Relaxed surfaces of Co2FeSn (Fm-3m)

Miller indices refer to the conventional cell with roughly a = 6.0 Å. A slab's termination, or an adsorbate's site, needn't be the most stable one. Unless it was free, the lattice is the bulk crystal's, which may come from another functional.

A (110) slab (8 Co, 4 Fe and 4 Sn atoms, net moment 21.7 μB), relaxed in RPBE:
16
Lattice="4.2827 0 0 0 6.0567 0 0 0 20.7041" pbc="T T F"
Sn 0 3.028 6.806
Fe 0 0 7.284
Co 2.141 1.532 7.316
Co 2.141 4.525 7.316
Co 0 1.56 9.192
Co 0 4.497 9.192
Fe 2.141 3.028 9.26
Sn 2.141 0 9.368
Sn 0 3.028 11.336
Fe 0 0 11.444
Co 2.141 1.468 11.512
Co 2.141 4.588 11.512
Co 0 1.497 13.388
Fe 2.141 3.028 13.42
Co 0 4.56 13.388
Sn 2.141 0 13.898

A (110) slab with O added as an adsorbate (16 Co, 8 Fe, 1 O and 8 Sn atoms, net moment 44.8 μB), relaxed in RPBE with the first 16 atoms held:
33
Lattice="4.2827 6.0567 0 -4.2827 6.0567 0 0 0 20.7041" pbc="T T F"
Sn 0 3.028 5.556
Sn 0 9.085 5.556
Fe 0 0 6.034
Fe 0 6.057 6.034
Co -2.141 4.525 6.066
Co 2.141 4.525 6.066
Co -2.141 7.588 6.066
Co 2.141 7.588 6.066
Co 0 1.56 7.942
Co 0 4.497 7.942
Co 0 7.617 7.942
Co 0 10.553 7.942
Fe -2.141 3.028 8.01
Fe 2.141 3.028 8.01
Sn -2.141 6.057 8.118
Sn 2.141 6.057 8.118
Sn -0.004 3.028 10.056
Sn 0.012 9.085 10.092
Fe -0.005 0.018 10.199
Fe -0.005 6.039 10.199
Co -2.143 4.591 10.287
Co 2.127 4.585 10.271
Co -2.156 7.529 10.271
Co 2.14 7.522 10.287
Co -0.024 7.533 12.148
Co -0.024 10.637 12.148
Co -0.038 1.589 12.207
Co -0.038 4.468 12.207
Fe -2.051 9.085 12.189
Fe 2.02 9.085 12.276
Sn 2.091 6.001 12.639
Sn -2.192 6.113 12.639
O -0.654 3.028 13.3
